Relaxed crystal structures

Sr3ZnO4 (R-3c), relaxed in r2SCAN:
{"group": "R-3c", "cell": {"a": 7.53, "c": 15.28}, "sites": [["Sr", "18e", 0.4115, 0, 0.25], ["Zn", "6a", 0, 0, 0.25], ["O", "6b", 0, 0, 0], ["O", "18e", 0.7522, 0, 0.25]]}

Ba3CdO4 (R-3c), relaxed in r2SCAN:
{"group": "R-3c", "cell": {"a": 8.134, "c": 16.355}, "sites": [["Ba", "18e", 0.4158, 0, 0.25], ["Cd", "6a", 0, 0, 0.25], ["O", "6b", 0, 0, 0], ["O", "18e", 0.743, 0, 0.25]]}

Ba3CaO4 (R-3c), relaxed in r2SCAN:
{"group": "R-3c", "cell": {"a": 8.311, "c": 16.044}, "sites": [["Ba", "18e", 0.4219, 0, 0.25], ["Ca", "6a", 0, 0, 0.25], ["O", "6b", 0, 0, 0], ["O", "18e", 0.7422, 0, 0.25]]}

Ra3ZnO4 (R-3c), relaxed in r2SCAN:
{"group": "R-3c", "cell": {"a": 8.113, "c": 17.129}, "sites": [["Ra", "18e", 0.4112, 0, 0.25], ["Zn", "6a", 0, 0, 0.25], ["O", "6b", 0, 0, 0], ["O", "18e", 0.7677, 0, 0.25]]}

Sr3CdO4 (R-3c), relaxed in r2SCAN:
{"group": "R-3c", "cell": {"a": 7.804, "c": 15.052}, "sites": [["Sr", "18e", 0.4147, 0, 0.25], ["Cd", "6a", 0, 0, 0.25], ["O", "6b", 0, 0, 0], ["O", "18e", 0.7336, 0, 0.25]]}

Ra3CdO4 (R-3c), relaxed in r2SCAN:
{"group": "R-3c", "cell": {"a": 8.32, "c": 16.998}, "sites": [["Ra", "18e", 0.4155, 0, 0.25], ["Cd", "6a", 0, 0, 0.25], ["O", "6b", 0, 0, 0], ["O", "18e", 0.7479, 0, 0.25]]}

Ca3ZnO4 (R-3c), relaxed in r2SCAN:
{"group": "R-3c", "cell": {"a": 7.199, "c": 14.082}, "sites": [["Ca", "18e", 0.4126, 0, 0.25], ["Zn", "6a", 0, 0, 0.25], ["O", "6b", 0, 0, 0], ["O", "18e", 0.7426, 0, 0.25]]}
